Relaxed structures: Fm-3m Pd(111) on Pnma Pd3B(010)

4 cells of Pd(111) on 1 of Pd3B(010), with [1-21] along [001]; the film is strained by +1.7% and −0.7% in the plane and −0.3% along its normal. The learned potential PET-MAD placed the film on the substrate, for up to three pairs of terminations. DFT then relaxed up to 6 Å on each side of the interface, with the rest of the substrate held and the rest of the film rigid, and the same atoms of each slab alone.

The interface (B8Pd48), relaxed in r2SCAN+rVV10:
56
Lattice="4.8517 0 0 0 5.4737 0 0 0 40.32" pbc="T T F"
Pd 0.831 1.691 6.599
Pd 1.579 4.426 6.601
Pd 3.222 2.488 7.828
Pd 4.047 5.225 7.833
B 2.094 0.587 7.904
B 0.325 3.324 7.908
Pd 0.865 1.747 9.274
Pd 1.558 4.485 9.275
Pd 3.289 0.953 10.303
Pd 3.986 3.689 10.304
Pd 0.762 0.208 11.672
B 4.537 2.125 11.672
Pd 1.664 2.945 11.672
B 2.741 4.862 11.672
Pd 3.272 0.985 13.032
Pd 4.005 3.722 13.032
Pd 0.847 1.752 14.116
Pd 1.579 4.489 14.116
B 2.111 0.612 15.476
Pd 3.188 2.529 15.476
B 0.315 3.348 15.476
Pd 4.09 5.266 15.476
Pd 1.562 4.512 16.849
Pd 0.877 1.778 16.85
Pd 3.303 0.977 17.857
Pd 3.996 3.715 17.864
B 4.565 2.124 19.194
B 2.764 4.857 19.212
Pd 0.823 0.225 19.365
Pd 1.657 2.961 19.379
Pd 3.297 1.008 20.508
Pd 4.053 3.739 20.524
Pd 0.95 1.073 22.237
Pd 1.009 3.812 22.492
Pd 3.362 2.427 22.732
Pd 3.381 5.143 22.741
Pd 0.221 2.433 24.784
Pd 0.224 5.191 24.789
Pd 2.586 1.07 24.875
Pd 2.605 3.806 24.898
Pd 4.222 1.079 27.047
Pd 1.781 2.445 27.073
Pd 4.229 3.815 27.055
Pd 1.782 5.185 27.072
Pd 0.949 1.079 29.281
Pd 3.375 2.447 29.281
Pd 0.949 3.816 29.281
Pd 3.375 5.184 29.281
Pd 2.556 1.076 31.498
Pd 0.13 2.445 31.498
Pd 2.556 3.813 31.498
Pd 0.13 5.181 31.498
Pd 4.165 1.079 33.743
Pd 1.739 2.447 33.743
Pd 4.165 3.815 33.743
Pd 1.739 5.184 33.743

The strained slab of Fm-3m Pd(111) alone (Pd24), relaxed in r2SCAN+rVV10:
24
Lattice="4.8517 0 0 0 5.4737 0 0 0 25.6" pbc="T T F"
Pd 1.084 1.089 7.232
Pd 3.512 2.459 7.234
Pd 1.089 3.824 7.236
Pd 3.512 5.193 7.231
Pd 2.664 1.087 9.475
Pd 0.24 2.455 9.481
Pd 2.668 3.825 9.48
Pd 0.239 5.192 9.477
Pd 4.248 1.084 11.692
Pd 1.826 2.453 11.692
Pd 4.252 3.821 11.694
Pd 1.823 5.19 11.692
Pd 0.988 1.081 13.908
Pd 3.414 2.45 13.908
Pd 0.988 3.818 13.908
Pd 3.414 5.186 13.908
Pd 2.595 1.079 16.125
Pd 0.169 2.447 16.125
Pd 2.595 3.815 16.125
Pd 0.169 5.184 16.125
Pd 4.204 1.081 18.369
Pd 1.778 2.449 18.369
Pd 4.204 3.818 18.369
Pd 1.778 5.186 18.369
